Relaxed point defects in BiIn2O3F3 (P21/c)

Each is one defect in a periodic cell, named by the atoms that it adds and removes. Nearby atoms may have rearranged, and its site needn't be the most stable one. Unless it was free, the lattice is the bulk crystal's, which may come from another functional.

One interstitial H atom (Bi16F48HIn32O48, charge +1), loosely relaxed in r2SCAN:
145
Lattice="-1.5049 0 11.1031 -10.2189 0 -5.6079 0 -15.8629 0" pbc="T T T"
F -9.811 -14.674 -5.297
Bi -8.868 -7.969 -4.387
In -9.013 -2.611 -3.996
In -9.546 -13.127 -3.88
F -7.296 -3.906 -3.766
O -8.024 -14.388 -2.973
F -7.432 -9.519 -3.04
O -10.396 -1.325 -3.03
O -5.439 -11.762 -2.826
O -10.198 -4.048 -2.817
O -7.667 -1.439 -2.674
O -5.296 -14.511 -2.609
F -8.259 -6.331 -2.627
F -4.707 -9.15 -2.495
F -10.214 -9.086 -2.499
F -8.397 -11.921 -1.907
In -6.167 -2.729 -1.767
In -6.664 -13.19 -1.664
Bi -9.246 -15.811 -1.621
Bi -3.752 -15.828 -1.587
Bi -6.819 -7.876 -1.281
In -9.429 -5.248 -1.225
In -9.934 -10.673 -1.117
In -4.445 -10.716 -1.087
In -3.973 -5.188 -1.149
F -7.657 -4.037 -0.986
F -2.14 -4.031 -0.991
F -5.885 -1.191 -0.351
F -7.793 -14.268 -0.24
F -2.318 -14.236 -0.221
O -8.41 -9.404 -0.212
O -2.934 -9.418 -0.163
O -10.775 -6.577 -0.234
O -5.278 -6.605 -0.214
O -10.641 -3.821 -0.06
O -5.822 -12.067 -0.049
O -0.331 -12.056 -0.022
O -5.175 -3.813 0.011
O -5.716 -9.341 0.141
O -8.06 -6.486 0.08
F -8.641 -1.615 0.136
F -10.582 -14.645 0.231
O -0.184 -9.321 0.203
F -3.167 -1.636 0.176
F -5.064 -14.696 0.307
O -2.678 -6.142 0.458
F -8.803 -11.876 0.848
F -3.315 -11.861 0.9
In -6.536 -5.209 1.012
In -7.069 -10.667 1.109
In -1.558 -10.64 1.146
Bi -9.578 -7.965 1.108
In -0.891 -5.075 1.061
Bi -4.256 -8.156 1.211
H -3.084 -5.945 1.334
In -9.794 -2.683 1.548
Bi -7.202 -0.048 1.526
In -4.308 -2.677 1.615
Bi -1.729 -0.024 1.55
In -10.305 -13.127 1.674
In -4.818 -13.139 1.71
F -8.062 -3.954 1.79
F -2.505 -3.864 1.859
F -6.317 -6.827 2.36
F -8.186 -9.548 2.52
F -0.743 -6.643 2.492
O -11.146 -1.353 2.51
O -8.778 -14.402 2.572
O -3.29 -14.399 2.617
F -2.703 -9.552 2.562
O -5.661 -1.363 2.573
O -6.195 -11.766 2.729
O -11.029 -4.123 2.706
O -0.701 -11.75 2.754
O -5.534 -4.132 2.763
O -6.056 -14.525 2.93
O -0.572 -14.504 2.943
F -9.069 -6.353 2.918
F -3.611 -6.318 2.914
O -8.427 -1.479 2.87
O -2.94 -1.443 2.914
F -5.423 -9.174 3.019
F -11.018 -9.02 3.207
F -9.137 -11.935 3.642
F -3.667 -11.936 3.686
In -6.908 -2.741 3.784
In -1.409 -2.716 3.808
Bi -9.993 -15.828 3.914
In -7.401 -13.202 3.899
In -1.918 -13.193 3.923
Bi -4.504 -15.832 3.963
Bi -7.621 -7.897 4.314
Bi -2.099 -7.9 4.343
In -10.174 -5.24 4.323
In -4.693 -5.23 4.396
In -10.65 -10.715 4.487
In -5.195 -10.7 4.494
F -8.41 -4.032 4.562
F -2.918 -4.021 4.584
F -6.612 -1.21 5.216
F -1.135 -1.18 5.226
F -8.57 -14.257 5.301
F -3.084 -14.237 5.344
O -11.56 -6.556 5.302
O -6.056 -6.577 5.328
O -9.151 -9.394 5.366
O -3.682 -9.391 5.391
O -6.573 -12.046 5.509
O -1.088 -12.037 5.522
O -11.318 -3.772 5.482
O -5.914 -3.823 5.541
O -8.829 -6.47 5.647
O -6.427 -9.283 5.689
O -0.959 -9.277 5.73
O -3.332 -6.462 5.672
F -9.356 -1.583 5.686
F -3.898 -1.633 5.724
F -5.856 -14.668 5.842
F -9.537 -11.847 6.418
F -4.062 -11.843 6.461
In -7.299 -5.179 6.551
In -1.801 -5.18 6.573
In -7.773 -10.614 6.673
In -2.301 -10.634 6.664
Bi -4.91 -7.955 6.722
In -5.078 -2.669 7.141
Bi -7.944 -0.02 7.082
Bi -2.484 -0.034 7.1
In -5.566 -13.131 7.26
F -3.364 -3.974 7.363
F -7.047 -6.753 7.946
F -1.658 -6.758 8.009
F -3.377 -9.496 8.114
O -6.415 -1.349 8.122
O -4.044 -14.396 8.16
O -1.437 -11.722 8.307
O -6.296 -4.107 8.315
O -3.693 -1.468 8.441
O -1.324 -14.504 8.491
F -4.355 -6.472 8.749
F -4.393 -11.912 9.211
In -2.165 -2.728 9.334
In -2.667 -13.186 9.463
Bi -2.721 -8.013 9.806
F -1.896 -1.198 10.77

One interstitial H atom (Bi16F48HIn32O48, charge -1), loosely relaxed in r2SCAN:
145
Lattice="-1.5049 0 11.1031 -10.2189 0 -5.6079 0 -15.8629 0" pbc="T T T"
Bi -8.911 -7.981 -4.439
H -7.984 -11.787 -4.285
In -9.439 -13.038 -3.974
In -9.078 -2.694 -3.944
F -7.405 -4.009 -3.671
F -7.23 -9.257 -3.142
O -8.009 -14.315 -2.989
O -10.459 -1.379 -3.032
F -5.622 -6.615 -2.867
O -5.377 -11.693 -2.772
O -10.328 -4.143 -2.799
F -10.106 -9.255 -2.738
O -7.697 -1.507 -2.627
O -5.271 -14.463 -2.534
F -8.422 -6.484 -2.534
F -4.629 -8.971 -2.239
F -8.222 -11.697 -1.967
Bi -9.272 -15.806 -1.664
In -6.188 -2.735 -1.676
In -6.668 -13.12 -1.645
Bi -3.723 -15.793 -1.527
Bi -6.828 -7.933 -1.157
In -9.457 -5.222 -1.175
In -9.924 -10.681 -1.143
In -4.028 -5.282 -1.149
In -4.418 -10.698 -0.987
F -2.227 -4.045 -0.943
F -7.771 -3.929 -0.894
F -7.593 -14.541 -0.367
O -10.86 -6.519 -0.274
O -8.466 -9.456 -0.167
F -2.297 -14.19 -0.136
O -2.891 -9.389 -0.084
O -5.335 -6.613 -0.056
F -5.958 -1.322 -0.096
F -10.508 -14.488 0.005
O -5.79 -12.111 0.015
O -0.31 -11.98 0.012
O -0.187 -9.27 0.037
O -5.208 -3.866 0.025
O -10.696 -3.762 -0.022
O -2.643 -6.475 0.148
O -5.692 -9.371 0.249
O -8.092 -6.417 0.157
F -3.227 -1.67 0.171
F -8.772 -1.448 0.242
F -8.641 -12.182 0.407
F -4.985 -14.796 0.498
F -3.28 -11.811 0.983
In -1.113 -5.179 1.044
In -7.173 -10.706 1.133
Bi -9.666 -7.932 1.131
In -6.571 -5.197 1.103
In -1.465 -10.573 1.183
Bi -4.137 -8.027 1.245
In -10.265 -13.052 1.589
In -9.83 -2.678 1.607
In -4.398 -2.638 1.624
Bi -7.183 0 1.612
Bi -1.779 -0.027 1.569
In -4.793 -13.084 1.781
F -2.61 -3.883 1.838
F -8.137 -3.97 1.883
F -7.83 -9.032 2.315
F -0.859 -6.833 2.359
O -8.806 -14.307 2.523
O -11.213 -1.37 2.527
F -2.643 -9.588 2.63
O -3.252 -14.382 2.683
F -8.911 -11.387 2.695
F -6.335 -6.571 2.718
O -5.697 -1.314 2.724
O -0.537 -14.494 2.814
O -0.656 -11.781 2.793
O -6.174 -11.655 2.774
F -10.915 -9.234 2.796
O -11.069 -4.134 2.753
O -5.58 -4.051 2.797
F -3.613 -6.257 2.938
O -8.46 -1.474 2.937
O -3.005 -1.441 2.921
O -6.05 -14.41 3.002
F -9.132 -6.445 3.023
F -5.341 -8.961 3.335
In -7.56 -13.059 3.827
F -3.669 -11.962 3.753
In -1.487 -2.733 3.822
Bi -10.014 -15.79 3.903
In -1.841 -13.201 3.944
In -6.946 -2.724 3.867
Bi -4.497 -15.757 4.015
In -10.625 -10.725 4.299
Bi -7.565 -7.922 4.395
Bi -2.204 -7.866 4.354
In -4.786 -5.289 4.393
In -10.209 -5.224 4.382
In -5.196 -10.707 4.568
F -2.982 -4.044 4.614
F -9.51 -12.573 4.693
F -8.523 -3.923 4.658
F -8.144 -14.749 5.071
F -1.224 -1.085 5.148
O -9.18 -9.524 5.289
O -11.598 -6.534 5.295
F -3.021 -14.19 5.396
O -6.602 -12.149 5.53
O -3.667 -9.396 5.474
O -6.078 -6.618 5.507
O -11.449 -3.776 5.531
F -6.705 -1.368 5.494
F -11.296 -14.556 5.643
O -1.096 -11.968 5.562
O -0.972 -9.247 5.614
O -5.962 -3.882 5.569
O -3.398 -6.473 5.703
O -8.841 -6.433 5.703
F -3.982 -1.66 5.714
O -6.455 -9.389 5.827
F -9.531 -1.457 5.789
F -5.659 -14.851 6.103
F -4.073 -11.822 6.508
In -1.867 -5.164 6.584
In -7.912 -10.759 6.66
In -2.266 -10.563 6.733
In -7.325 -5.205 6.651
Bi -4.905 -8.031 6.811
Bi -2.551 -0.032 7.129
In -5.155 -2.652 7.159
Bi -7.928 -0.037 7.155
In -5.541 -13.116 7.332
F -3.367 -3.887 7.389
F -1.608 -6.79 7.931
F -3.443 -9.599 8.196
O -3.996 -14.392 8.257
O -1.458 -11.788 8.319
O -6.34 -4.072 8.347
O -6.439 -1.337 8.278
O -1.309 -14.498 8.374
F -4.387 -6.273 8.496
O -3.757 -1.454 8.463
F -4.393 -11.962 9.32
In -2.232 -2.741 9.373
In -2.594 -13.216 9.533
Bi -2.934 -7.878 9.906
F -2.004 -1.105 10.706
